Relaxed structures from a DFT study of a free-standing 0.75 nm thick (100) film of RuAl (Pm-3m); 5 atomic layers, both faces Al-terminated, with 5.6 F atoms/nm² adsorbed in an ordered layer on the top face

They can include metastable forms, forms that only their symmetry keeps from distorting, and reference structures, such as a clean host or a free molecule. Many lattices were held, and may come from another functional.

A film (6 Al, 1 F and 4 Ru atoms), relaxed in PBEsol:
11
Lattice="2.983 2.983 0 -2.983 2.983 0 0 0 21" pbc="T T F"
Al -1.351 1.629 7.56
Al -1.351 4.612 7.566
Ru -2.843 3.12 8.8
Ru 0.14 3.12 8.8
Al -1.351 1.629 10.357
Al -1.351 4.612 10.386
Ru -2.843 3.12 11.884
Ru 0.14 3.12 11.884
Al -1.351 1.629 13.148
Al -1.351 4.612 13.343
F -1.351 4.612 15.029

A film (6 Al, 1 F and 4 Ru atoms), relaxed in r2SCAN:
11
Lattice="2.983 2.983 0 -2.983 2.983 0 0 0 21" pbc="T T F"
Al -1.351 1.629 7.564
Al -1.351 4.612 7.572
Ru -2.843 3.12 8.794
Ru 0.14 3.12 8.794
Al -1.351 1.629 10.356
Al -1.351 4.612 10.385
Ru -2.843 3.12 11.889
Ru 0.14 3.12 11.889
Al -1.351 1.629 13.141
Al -1.351 4.612 13.347
F -1.351 4.612 15.025

A film (6 Al, 1 F and 4 Ru atoms), relaxed in PBEsol:
11
Lattice="2.983 2.983 0 -2.983 2.983 0 0 0 21" pbc="T T F"
Al -1.454 1.491 7.644
Al -1.464 4.474 7.644
Ru -2.95 2.974 8.882
Ru 0.033 2.991 8.882
Al -1.405 1.491 10.445
Al 1.47 1.491 10.445
Ru 0.033 3.062 11.964
Ru 0.033 5.885 11.964
Al -1.319 1.491 13.337
Al 1.385 1.491 13.337
F 0.033 1.491 14.751

A film (6 Al, 1 F and 4 Ru atoms), relaxed in r2SCAN:
11
Lattice="2.983 2.983 0 -2.983 2.983 0 0 0 21" pbc="T T F"
Al -1.454 1.491 7.651
Al -1.463 4.474 7.651
Ru -2.95 2.974 8.878
Ru 0.033 2.991 8.878
Al -1.405 1.491 10.447
Al 1.47 1.491 10.447
Ru 0.033 3.06 11.969
Ru 0.033 5.887 11.969
Al -1.313 1.491 13.335
Al 1.379 1.491 13.335
F 0.033 1.491 14.739
